Relaxed structures: CaCdAsI

In CaCdAsI at 1 GPa, every As atom was replaced by P, Sb or Bi. Each began in the structure of CaCdAsI, and the atoms and the lattice relaxed at 1 GPa within its symmetry.

CaCdAsI (Pmm2), at 1 GPa, relaxed in PBE (VASP):
{"group": "Pmm2", "cell": {"a": 4.627, "b": 4.905, "c": 6.693}, "sites": [["As", "1c", 0.5, 0, 0.3307], ["Ca", "1d", 0.5, 0.5, 0.1211], ["Cd", "1a", 0, 0, 0.4955], ["I", "1b", 0, 0.5, 0.8164]]}

CaCdAsI (Pmm2), at 1 GPa, relaxed in PBE+D3(BJ) (SIESTA):
{"group": "Pmm2", "cell": {"a": 4.595, "b": 4.87, "c": 6.459}, "sites": [["As", "1c", 0.5, 0, 0.3289], ["Ca", "1d", 0.5, 0.5, 0.1218], ["Cd", "1a", 0, 0, 0.503], ["I", "1b", 0, 0.5, 0.8101]]}

CaCdPI (Pmm2), at 1 GPa, relaxed in PBE (VASP):
{"group": "Pmm2", "cell": {"a": 4.496, "b": 4.719, "c": 6.776}, "sites": [["Ca", "1d", 0.5, 0.5, 0.1269], ["Cd", "1a", 0, 0, 0.4864], ["I", "1b", 0, 0.5, 0.8155], ["P", "1c", 0.5, 0, 0.335]]}

CaCdPI (Pmm2), at 1 GPa, relaxed in PBE+D3(BJ) (SIESTA):
{"group": "Pmm2", "cell": {"a": 4.454, "b": 4.585, "c": 6.706}, "sites": [["Ca", "1d", 0.5, 0.5, 0.1236], ["Cd", "1a", 0, 0, 0.492], ["I", "1b", 0, 0.5, 0.8115], ["P", "1c", 0.5, 0, 0.3367]]}

CaCdSbI (Pmm2), at 1 GPa, relaxed in PBE (VASP):
{"group": "Pmm2", "cell": {"a": 4.959, "b": 5.403, "c": 6.275}, "sites": [["Ca", "1d", 0.5, 0.5, 0.1051], ["Cd", "1a", 0, 0, 0.5136], ["I", "1b", 0, 0.5, 0.8162], ["Sb", "1c", 0.5, 0, 0.3289]]}
